Relaxed crystal structures

SrNi2P4 (Fddd), relaxed in PBE:
{"group": "Fddd", "origin": 1, "cell": {"a": 5.218, "b": 9.593, "c": 19.057}, "sites": [["Sr", "8a", 0, 0, 0], ["Ni", "16g", 0, 0, 0.3801], ["P", "32h", 0.4395, 0.1925, 0.0566]]}

NiAsP (Pmn21), relaxed in PBE:
{"group": "Pmn2_1", "cell": {"a": 3.543, "b": 4.582, "c": 5.655}, "sites": [["Ni", "2a", 0, 0.73, 0], ["As", "2a", 0, 0.9518, 0.3777], ["P", "2a", 0, 0.5437, 0.6321]]}

NiAsP (Cc), relaxed in PBE:
{"group": "Cc", "cell": {"a": 6.686, "b": 5.796, "c": 6.446, "beta": 127.47}, "sites": [["Ni", "4a", 0, -0.0133, 0], ["As", "4a", 0.6104, 0.1383, 0.6618], ["P", "4a", 0.374, 0.8586, 0.3265]]}

ZrNi4P2 (P42/mnm), relaxed in PBE:
{"group": "P4_2/mnm", "cell": {"a": 6.946, "c": 3.578}, "sites": [["Zr", "2b", 0, 0, 0.5], ["Ni", "8i", 0.334, 0.9156, 0], ["P", "4f", 0.2196, 0.2196, 0]]}

NiSiP (P21/c), relaxed in PBE:
{"group": "P2_1/c", "cell": {"a": 5.838, "b": 5.724, "c": 5.827, "beta": 123.17}, "sites": [["Ni", "4e", 0.2512, -0.0089, 0.2576], ["Si", "4e", 0.3361, 0.3638, 0.1711], ["P", "4e", 0.163, 0.6231, 0.3401]]}
